Relaxed surfaces of V8C7 (P4332)

Miller indices refer to the conventional cell with roughly a = 8.3 Å. A slab's termination, or an adsorbate's site, needn't be the most stable one. Unless it was free, the lattice is the bulk crystal's, which may come from another functional.

A (100) slab (56 C and 64 V atoms), relaxed in r2SCAN:
120
Lattice="8.2999 0 0 0 8.2999 0 0 0 29.4149" pbc="T T F"
C 7.264 1.068 7.418
C 1.067 3.082 7.359
C 5.167 3.081 7.365
C 3.119 5.186 7.375
C 7.268 5.184 7.372
C 1.083 7.316 7.398
C 5.152 7.318 7.365
V 7.259 3.162 7.539
V 3.119 3.265 7.549
V 0.875 1.083 7.586
V 5.353 1.069 7.598
V 0.985 5.153 7.574
V 5.25 5.158 7.583
V 3.134 7.109 7.562
V 7.253 7.237 7.56
V 1.068 7.277 9.414
C 1.024 1.041 9.52
C 5.196 1.047 9.51
V 1.153 3.1 9.486
C 3.11 3.095 9.49
V 5.066 3.086 9.51
C 1.022 5.18 9.516
C 5.213 5.16 9.493
C 3.105 7.257 9.512
V 5.17 7.273 9.508
C 7.283 7.254 9.54
V 7.281 0.897 9.595
V 3.086 5.216 9.581
V 7.295 5.309 9.551
V 3.087 0.995 9.667
V 5.214 5.132 11.421
V 1.004 5.032 11.537
C 3.075 1.005 11.582
C 7.267 1.036 11.591
V 5.221 1.072 11.553
V 0.979 1.196 11.565
C 1 3.114 11.558
V 3.142 3.145 11.616
C 5.197 3.122 11.596
C 3.11 5.193 11.605
C 7.257 5.182 11.596
V 3.265 7.21 11.607
C 5.188 7.228 11.623
V 7.107 7.23 11.636
V 7.205 3.14 11.784
V 3.059 1.012 13.493
V 7.289 1.009 13.65
C 1.038 5.219 13.636
V 2.947 5.213 13.62
C 1.044 1.031 13.667
C 5.148 1.037 13.704
V 5.128 2.944 13.7
V 1.072 3.081 13.71
C 3.12 3.111 13.676
C 7.224 3.149 13.683
V 7.429 5.237 13.651
C 3.115 7.263 13.663
C 7.259 7.253 13.659
V 5.158 7.43 13.722
V 1.061 7.314 13.824
V 7.239 3.164 15.591
V 3.141 3.28 15.693
C 3.152 5.186 15.71
C 7.256 5.181 15.748
V 3.172 7.094 15.715
V 7.228 7.231 15.705
C 1.076 7.299 15.732
C 5.18 7.261 15.739
V 0.871 1.087 15.764
V 5.353 1.063 15.795
C 7.262 1.069 15.779
C 1.041 3.103 15.756
C 5.185 3.113 15.752
V 1.011 5.159 15.765
V 5.241 5.162 15.921
V 1.095 7.29 17.631
C 1.042 1.032 17.819
C 5.19 1.043 17.81
V 1.193 3.08 17.779
C 3.112 3.078 17.791
V 5.035 3.06 17.808
C 1.033 5.186 17.824
C 5.225 5.155 17.833
C 3.103 7.271 17.819
V 5.157 7.295 17.799
V 7.296 0.882 17.878
V 3.079 5.222 17.861
V 7.321 5.346 17.85
C 7.3 7.264 17.857
V 3.086 0.982 17.994
V 5.213 5.145 19.748
V 5.214 1.066 19.834
V 1.019 5.047 19.819
C 3.086 1.01 19.922
C 7.278 1.031 19.899
V 1.005 1.159 19.864
C 1.017 3.104 19.875
V 3.129 3.123 19.907
C 5.195 3.107 19.903
C 3.104 5.197 19.905
C 7.276 5.191 19.895
V 3.234 7.236 19.905
C 5.19 7.245 19.925
V 7.147 7.25 19.929
V 7.232 3.127 20.001
V 3.05 1.008 21.832
V 7.315 1.003 21.841
V 2.947 5.219 21.817
V 7.425 5.233 21.829
V 5.166 2.959 21.853
V 1.047 3.087 21.855
V 1.041 7.312 21.876
V 5.181 7.415 21.866
C 1.032 1.034 22.043
C 5.181 1.036 22.04
C 3.148 3.169 22.049
C 7.217 3.166 22.017
C 1.036 5.218 21.997
C 3.133 7.231 22.05
C 7.233 7.232 22.056
